Relaxed structures: Pm-3m TbMg(110) on R-3m CdCl2(0001)

6 cells of TbMg(110) on 10 of CdCl2(0001), with [1-11] along [10-10]; the film is strained by +3.5% and +1.4% in the plane and −1.1% along its normal. The learned potential PET-MAD placed the film on the substrate, for up to three pairs of terminations. DFT then relaxed up to 6 Å on each side of the interface, with the rest of the substrate held and the rest of the film rigid, and the same atoms of each slab alone.

The interface (40 Cd, 80 Cl, 30 Mg and 30 Tb atoms), relaxed in r2SCAN+rVV10:
180
Lattice="0 6.6513 0 -19.2007 0 0 0 0 48" pbc="T T F"
Cl -17.284 1.107 7.212
Cl -13.443 1.107 7.212
Cl -9.603 1.107 7.212
Cl -5.763 1.107 7.212
Cl -1.923 1.107 7.212
Cl -15.363 4.432 7.212
Cl -11.523 4.432 7.212
Cl -7.683 4.432 7.212
Cl -3.843 4.432 7.212
Cl -0.003 4.432 7.212
Cd -17.283 3.325 8.655
Cd -13.443 3.325 8.655
Cd -9.602 3.325 8.655
Cd -5.762 3.325 8.655
Cd -1.922 3.325 8.655
Cd -15.363 6.651 8.655
Cd -11.522 6.651 8.655
Cd -7.682 6.651 8.655
Cd -3.842 6.651 8.655
Cd -0.002 6.651 8.655
Cl -15.363 2.217 10.091
Cl -11.523 2.217 10.091
Cl -7.683 2.217 10.091
Cl -3.843 2.217 10.091
Cl -0.003 2.217 10.091
Cl -17.283 5.542 10.091
Cl -13.443 5.542 10.091
Cl -9.603 5.542 10.091
Cl -5.763 5.542 10.091
Cl -1.923 5.542 10.091
Cl -15.361 0 13.053
Cl -11.52 0 13.053
Cl -7.68 0 13.053
Cl -3.84 0 13.053
Cl 0 0 13.053
Cl -17.281 3.326 13.053
Cl -13.441 3.326 13.053
Cl -9.6 3.326 13.053
Cl -5.76 3.326 13.053
Cl -1.92 3.326 13.053
Cd -15.361 2.217 14.492
Cd -11.52 2.217 14.492
Cd -7.68 2.217 14.492
Cd -3.84 2.217 14.492
Cd 0 2.217 14.492
Cd -17.281 5.543 14.492
Cd -13.441 5.543 14.492
Cd -9.6 5.543 14.492
Cd -5.76 5.543 14.492
Cd -1.92 5.543 14.492
Cl -17.281 1.109 15.932
Cl -13.441 1.109 15.932
Cl -9.6 1.109 15.932
Cl -5.76 1.109 15.932
Cl -1.92 1.109 15.932
Cl -15.361 4.434 15.932
Cl -11.52 4.434 15.932
Cl -7.68 4.434 15.932
Cl -3.84 4.434 15.932
Cl 0 4.434 15.932
Cl -15.361 2.217 18.845
Cl -11.52 2.217 18.845
Cl -7.68 2.217 18.845
Cl -3.84 2.217 18.845
Cl 0 2.217 18.845
Cl -17.281 5.543 18.845
Cl -13.441 5.543 18.845
Cl -9.6 5.543 18.845
Cl -5.76 5.543 18.845
Cl -1.92 5.543 18.845
Cd -17.281 1.109 20.284
Cd -13.441 1.109 20.284
Cd -9.6 1.109 20.284
Cd -5.76 1.109 20.284
Cd -1.92 1.109 20.284
Cd -15.361 4.434 20.284
Cd -11.52 4.434 20.284
Cd -7.68 4.434 20.284
Cd -3.84 4.434 20.284
Cd 0 4.434 20.284
Cl -15.361 0 21.724
Cl -11.52 0 21.724
Cl -7.68 0 21.724
Cl -3.84 0 21.724
Cl 0 0 21.724
Cl -17.281 3.326 21.724
Cl -13.441 3.326 21.724
Cl -9.6 3.326 21.724
Cl -5.76 3.326 21.724
Cl -1.92 3.326 21.724
Cl -12.063 4.668 24.251
Cl -16.826 1.101 24.501
Cl -5.808 5.397 24.491
Cd -7.939 3.439 24.663
Cl -13.482 1.024 24.768
Cl -4.17 2.006 24.76
Cl -8.959 5.797 24.95
Cd -6.74 1.113 25.223
Cl -15.356 4.171 25.204
Cl -0.927 2.16 25.275
Cd -3.584 4.38 25.253
Cd -2.028 6.542 25.371
Cd -17.744 3.116 25.509
Cl -18.716 5.352 25.683
Cd -11.241 6.547 25.671
Cd -12.979 3.211 26.014
Cd -15.362 6.517 26.133
Cl -10.572 2.261 26.206
Cd -1.633 3.867 27.531
Cl -13.233 5.438 27.668
Cd -7.236 0.528 27.872
Cl -14 2.009 28.21
Cl -17.573 3.17 28.246
Cl -4.064 1.911 28.344
Cl -7.798 3.915 28.265
Cl -0.935 0.365 28.417
Cl -10.275 6.303 28.372
Cl -16.665 6.56 28.381
Cl -4.708 5.145 28.76
Cl -10.969 2.655 29.406
Tb -18.902 5.042 29.883
Tb -12.499 0.31 30.005
Tb -6.021 2.809 29.999
Tb -3.038 0.295 30.244
Tb -15.934 2.202 30.192
Mg -2.644 3.595 30.29
Tb -9.356 4.706 30.332
Mg -9.022 1.278 30.362
Mg -0.029 1.688 30.416
Mg -13.012 3.735 30.368
Mg -15.634 5.596 30.459
Mg -6.284 6.136 30.501
Mg -14.16 1.28 32.736
Mg -17.533 3.647 32.699
Mg -1.376 5.783 32.738
Mg -4.75 1.373 32.774
Mg -7.763 3.494 32.811
Mg -11.144 5.806 32.796
Tb -17.487 0.302 32.896
Tb -11.025 2.453 32.877
Tb -1.53 2.468 32.942
Tb -14.266 4.621 32.936
Tb -7.904 0.204 32.979
Tb -4.602 4.69 32.974
Tb -12.661 0.233 35.506
Tb -3.061 0.233 35.506
Mg -19.061 1.342 35.506
Mg -9.461 1.342 35.506
Tb -15.861 2.45 35.506
Tb -6.261 2.45 35.506
Mg -12.661 3.559 35.506
Mg -3.061 3.559 35.506
Tb -19.061 4.667 35.506
Tb -9.461 4.667 35.506
Mg -15.861 5.776 35.506
Mg -6.261 5.776 35.506
Mg -14.259 1.345 38.107
Mg -4.659 1.345 38.107
Mg -17.459 3.562 38.107
Mg -7.859 3.562 38.107
Mg -11.059 5.779 38.107
Mg -1.459 5.779 38.107
Tb -17.464 0.234 38.197
Tb -7.863 0.234 38.197
Tb -11.063 2.451 38.197
Tb -1.463 2.451 38.197
Tb -14.263 4.668 38.197
Tb -4.663 4.668 38.197
Tb -12.666 0.232 40.662
Tb -3.066 0.232 40.662
Tb -15.866 2.449 40.662
Tb -6.266 2.449 40.662
Tb -19.066 4.667 40.662
Tb -9.466 4.667 40.662
Mg -19.064 1.343 40.831
Mg -9.464 1.343 40.831
Mg -12.664 3.56 40.831
Mg -3.064 3.56 40.831
Mg -15.864 5.777 40.831
Mg -6.264 5.777 40.831

The strained slab of Pm-3m TbMg(110) alone (30 Mg and 30 Tb atoms), relaxed in r2SCAN+rVV10:
60
Lattice="0 6.6513 0 -19.2007 0 0 0 0 24" pbc="T T F"
Mg -19.155 1.167 6.68
Mg -9.555 1.167 6.68
Mg -12.755 3.384 6.68
Mg -3.155 3.384 6.68
Mg -15.955 5.601 6.68
Mg -6.355 5.601 6.68
Tb -12.755 0.059 6.883
Tb -3.154 0.059 6.883
Tb -15.955 2.276 6.883
Tb -6.355 2.276 6.883
Tb -19.155 4.493 6.883
Tb -9.555 4.493 6.883
Tb -17.554 0.06 9.304
Tb -7.954 0.06 9.304
Tb -11.154 2.277 9.304
Tb -1.554 2.277 9.304
Tb -14.354 4.494 9.304
Tb -4.754 4.494 9.304
Mg -14.354 1.168 9.412
Mg -4.754 1.168 9.412
Mg -17.554 3.385 9.412
Mg -7.954 3.385 9.412
Mg -11.154 5.603 9.412
Mg -1.554 5.603 9.412
Tb -12.753 0.059 12.001
Tb -3.153 0.059 12.001
Mg -19.154 1.168 12.001
Mg -9.553 1.168 12.001
Tb -15.953 2.277 12.001
Tb -6.353 2.277 12.001
Mg -12.753 3.385 12.001
Mg -3.153 3.385 12.001
Tb -19.154 4.494 12.001
Tb -9.553 4.494 12.001
Mg -15.953 5.602 12.001
Mg -6.353 5.602 12.001
Mg -14.352 1.171 14.602
Mg -4.752 1.171 14.602
Mg -17.552 3.388 14.602
Mg -7.952 3.388 14.602
Mg -11.152 5.605 14.602
Mg -1.551 5.605 14.602
Tb -17.556 0.06 14.691
Tb -7.956 0.06 14.691
Tb -11.156 2.277 14.691
Tb -1.555 2.277 14.691
Tb -14.356 4.494 14.691
Tb -4.755 4.494 14.691
Tb -12.758 0.059 17.157
Tb -3.158 0.059 17.157
Tb -15.958 2.276 17.157
Tb -6.358 2.276 17.157
Tb -19.159 4.493 17.157
Tb -9.558 4.493 17.157
Mg -19.157 1.17 17.326
Mg -9.556 1.17 17.326
Mg -12.756 3.387 17.326
Mg -3.156 3.387 17.326
Mg -15.956 5.604 17.326
Mg -6.356 5.604 17.326
